Crystal record: AgAlSiTe2Se2 (C2)

This crystal was modelled from AgAlSiTe4 (I-4; itself a constructed crystal) by replacing 50% of the Te by Se in an ordered pattern.

r2SCAN: meta-GGA DFT (our DFT code), gave the structure
HSE06: hybrid DFT (VASP), at the r2SCAN geometry
PBEsol: plane-wave DFT (our DFT code), relaxed for itself

Computing times, on virtual CPUs of a shared AMD EPYC server
Method | k-points | One run
r2SCAN (our DFT code) | 5×5×5 | 90 s on 1 CPU
PBEsol (our DFT code) | 5×5×5 | 63 s on 1 CPU
r2SCAN+D4 (our DFT code) | 5×5×5 | 45 s on 1 CPU
TASK (GPAW) | 5×5×5 | not given
DD-r2SCANH (VASP) | 3×3×3 | not given
HSE06 (VASP) | 3×3×3 | not given
One run is the wall time to compute the 7-atom cell from scratch, at fixed geometry with those k-points, plus any analysis of its bands, orbitals and charges, which differs between methods. One run of DD-r2SCANH (VASP) leaves out the run for its permittivity.

Spin-orbit coupling is left out of the properties listed below, though the crystal holds Te.

The crystal is monoclinic, C2 (No. 5), with a = 8.451 Å, b = 10.738 Å, c = 5.928 Å, β = 133.1°. Its sites are Al 2b (0, 0.7411, 1/2); Si 2a (0, 0.5070, 0); Ag 2a (0, 0.0059, 0); Te 4c (0.216, 0.3649, 0.464); Se 4c (0.284, 0.1331, 0.010). Al has 2 Se at 2.42 and 2 Te at 2.62 Å; Si has 2 Se at 2.30 and 2 Te at 2.52 Å; Ag has 2 Se at 2.73 and 2 Te at 2.78 Å.

At 0 K, r2SCAN finds no imaginary vibration at the zone centre. Its r2SCAN energy of mixing from AgAlSiTe4 and AgAlSiSe4 in the I-4 structure is +13 meV/atom.

Property | Method and value
Band gap (eV) | r2SCAN gives 2.01, HSE06 gives 2.54, PBEsol gives 1.45
Formation energy (eV/atom) | r2SCAN gives −0.456, PBEsol gives −0.337
Volume per atom (Å³) | r2SCAN gives 28.05, PBEsol gives 26.75
Mean static permittivity | r2SCAN gives 9.4, PBEsol gives 11.2
Bulk modulus (GPa) | PBEsol gives 36
Harmonic-mean electron mass (m_e) | PBEsol gives 0.526

In r2SCAN the gap is indirect; the valence edge is mainly Te p and Se p.